Relaxed structures from a DFT study of P on Ge's site next to interstitial F in Ge (Fd-3m); at the measured lattice

They can include metastable forms, forms that only their symmetry keeps from distorting, and reference structures, such as a clean host or a free molecule. Many lattices were held, and may come from another functional. Learned potentials proposed many of the starting structures, and made any amorphous part.

A supercell with the defect (1 F, 215 Ge and 1 P atoms), relaxed in r2SCAN:
217
Lattice="-16.9712 0.0001 0 -0.0001 16.9732 0 0 0 -16.9735" pbc="T T T"
Ge -16.276 0.719 -16.268
Ge -10.596 0.718 -16.262
Ge -4.952 0.7 -16.265
Ge -13.438 3.536 -16.264
Ge -2.139 3.543 -16.274
Ge -16.265 6.373 -16.274
Ge -10.615 6.363 -16.265
P -4.922 6.392 -16.294
Ge -13.435 9.195 -16.26
Ge -7.771 9.176 -16.274
Ge -16.255 12.032 -16.267
Ge -10.596 12.011 -16.268
Ge -4.942 12.022 -16.274
Ge -7.779 14.849 -16.264
Ge -13.424 14.863 -16.264
Ge -2.12 14.852 -16.26
Ge -7.773 3.541 -16.246
Ge -2.103 9.212 -16.186
Ge -12.023 2.122 -14.852
Ge -14.854 4.956 -14.858
Ge -3.583 4.98 -14.881
Ge -6.335 7.732 -14.881
Ge -14.844 10.621 -14.851
Ge -12.013 13.432 -14.854
Ge -6.358 13.433 -14.858
Ge -0.694 13.442 -14.851
Ge -14.855 16.275 -14.854
Ge -9.192 16.264 -14.852
Ge -6.368 2.108 -14.847
Ge -0.723 2.132 -14.845
Ge -9.207 4.946 -14.848
Ge -12.022 7.781 -14.849
Ge -0.69 7.778 -14.827
Ge -9.182 10.592 -14.845
Ge -3.538 10.625 -14.827
Ge -3.534 16.265 -14.849
Ge -13.438 0.707 -13.437
Ge -7.786 0.699 -13.43
Ge -2.125 0.704 -13.433
Ge -16.267 3.539 -13.44
Ge -10.616 3.528 -13.43
Ge -4.971 3.541 -13.442
Ge -7.773 6.344 -13.443
Ge -13.438 6.363 -13.437
Ge -2.139 6.373 -13.444
Ge -16.249 9.198 -13.426
Ge -10.61 9.19 -13.434
Ge -4.942 9.176 -13.445
Ge -13.43 12.022 -13.433
Ge -7.776 12.019 -13.44
Ge -2.117 12.037 -13.426
Ge -10.608 14.849 -13.437
Ge -4.952 14.849 -13.437
Ge -16.265 14.857 -13.433
Ge -14.851 2.124 -12.025
Ge -9.196 2.119 -12.02
Ge -3.533 2.134 -12.035
Ge -6.369 4.946 -12.009
Ge -0.723 4.944 -12.033
Ge -12.023 4.951 -12.023
Ge -14.841 7.781 -12.017
Ge -9.18 7.782 -12.035
Ge -3.533 7.782 -12.01
Ge -12.017 10.61 -12.02
Ge -6.371 10.592 -12.033
Ge -0.703 10.613 -12.021
Ge -14.847 13.44 -12.024
Ge -9.19 13.436 -12.025
Ge -3.534 13.446 -12.017
Ge -12.022 16.265 -12.024
Ge -6.364 16.264 -12.023
Ge -0.706 16.27 -12.02
Ge -16.263 0.706 -10.608
Ge -10.611 0.704 -10.605
Ge -4.954 0.718 -10.62
Ge -13.438 3.536 -10.608
Ge -7.786 3.528 -10.6
Ge -2.125 3.532 -10.606
Ge -16.276 6.366 -10.62
Ge -10.596 6.361 -10.62
Ge -4.952 6.363 -10.601
Ge -13.43 9.193 -10.604
Ge -7.782 9.19 -10.606
Ge -2.116 9.199 -10.6
Ge -16.262 12.025 -10.606
Ge -10.608 12.024 -10.608
Ge -4.949 12.011 -10.62
Ge -7.779 14.849 -10.608
Ge -13.437 14.85 -10.606
Ge -2.122 14.857 -10.604
Ge -12.022 2.123 -9.193
Ge -6.364 2.122 -9.192
Ge -0.705 2.119 -9.198
Ge -3.534 4.948 -9.193
Ge -14.855 4.953 -9.202
Ge -9.192 4.951 -9.192
Ge -12.009 7.778 -9.207
Ge -6.366 7.781 -9.193
Ge -0.705 7.779 -9.192
Ge -14.846 10.609 -9.195
Ge -9.195 10.61 -9.198
Ge -3.536 10.611 -9.193
Ge -12.022 13.438 -9.193
Ge -6.362 13.432 -9.202
Ge -0.706 13.441 -9.195
Ge -14.849 16.265 -9.193
Ge -9.192 16.265 -9.193
Ge -3.537 16.279 -9.207
Ge -13.437 0.705 -7.779
Ge -7.779 0.706 -7.777
Ge -2.122 0.703 -7.785
Ge -16.264 3.532 -7.785
Ge -10.608 3.535 -7.777
Ge -4.952 3.536 -7.777
Ge -13.424 6.363 -7.791
Ge -7.779 6.363 -7.777
Ge -2.12 6.358 -7.78
Ge -16.259 9.193 -7.78
Ge -10.611 9.194 -7.786
Ge -4.957 9.195 -7.78
Ge -13.438 12.023 -7.777
Ge -7.783 12.022 -7.785
Ge -2.122 12.028 -7.78
Ge -16.263 14.849 -7.777
Ge -10.609 14.85 -7.779
Ge -4.952 14.863 -7.791
Ge -14.847 2.123 -6.368
Ge -9.19 2.124 -6.364
Ge -3.534 2.116 -6.374
Ge -0.694 4.95 -6.371
Ge -12.013 4.953 -6.36
Ge -6.359 4.956 -6.361
Ge -14.838 7.774 -6.377
Ge -9.199 7.781 -6.375
Ge -3.529 7.786 -6.377
Ge -12.02 10.609 -6.369
Ge -6.365 10.621 -6.37
Ge -0.711 10.604 -6.372
Ge -14.856 13.431 -6.359
Ge -9.191 13.44 -6.368
Ge -3.541 13.449 -6.377
Ge -12.022 16.265 -6.366
Ge -6.362 16.274 -6.36
Ge -0.706 16.267 -6.369
Ge -16.261 0.705 -4.953
Ge -10.608 0.706 -4.952
Ge -13.43 3.532 -4.95
Ge -2.117 3.525 -4.966
Ge -16.256 6.366 -4.959
Ge -4.943 6.372 -4.95
Ge -13.435 9.193 -4.956
Ge -7.79 9.198 -4.966
Ge -2.124 9.191 -4.957
Ge -10.61 12.025 -4.953
Ge -4.949 12.031 -4.959
Ge -13.438 14.849 -4.951
Ge -7.783 14.857 -4.95
Ge -2.122 14.852 -4.956
Ge -4.949 0.718 -4.939
Ge -7.776 3.539 -4.948
Ge -10.596 6.366 -4.939
Ge -16.272 12.015 -4.943
Ge -3.537 4.925 -3.553
Ge -6.39 7.778 -3.553
Ge -12.017 2.119 -3.538
Ge -6.371 2.132 -3.52
Ge -0.703 2.12 -3.541
Ge -14.845 4.95 -3.549
Ge -9.182 4.944 -3.52
Ge -12.023 7.779 -3.539
Ge -0.707 7.767 -3.537
Ge -14.842 10.604 -3.532
Ge -9.195 10.613 -3.541
Ge -3.548 10.609 -3.537
Ge -12.02 13.441 -3.537
Ge -6.365 13.442 -3.549
Ge -0.711 13.445 -3.532
Ge -14.846 16.267 -3.537
Ge -9.195 16.27 -3.538
Ge -3.536 16.265 -3.539
Ge -13.43 0.703 -2.122
Ge -7.782 0.705 -2.118
Ge -2.117 0.699 -2.127
Ge -16.249 3.525 -2.126
Ge -10.61 3.532 -2.118
Ge -4.942 3.543 -2.104
Ge -2.103 6.284 -2.14
Ge -13.435 6.358 -2.123
Ge -7.771 6.373 -2.104
Ge -16.257 9.191 -2.119
Ge -10.615 9.199 -2.127
Ge -5.031 9.212 -2.14
Ge -13.435 12.028 -2.121
Ge -7.79 12.037 -2.126
Ge -2.124 12.029 -2.119
Ge -16.259 14.852 -2.121
Ge -10.611 14.857 -2.121
Ge -4.957 14.852 -2.123
F -2.223 9.093 -2.021
Ge -3.411 7.904 -0.832
Ge -14.84 2.116 -0.709
Ge -9.18 2.134 -0.71
Ge -3.533 2.109 -0.71
Ge -12.023 4.948 -0.709
Ge -0.69 4.925 -0.705
Ge -6.335 4.98 -0.66
Ge -14.838 7.786 -0.714
Ge -9.206 7.782 -0.71
Ge -12.023 10.611 -0.707
Ge -6.39 10.625 -0.706
Ge -0.706 10.609 -0.695
Ge -14.838 13.449 -0.702
Ge -9.199 13.447 -0.709
Ge -3.529 13.449 -0.714
Ge -12.009 16.279 -0.706
Ge -6.367 16.265 -0.709
Ge -0.705 16.264 -0.707
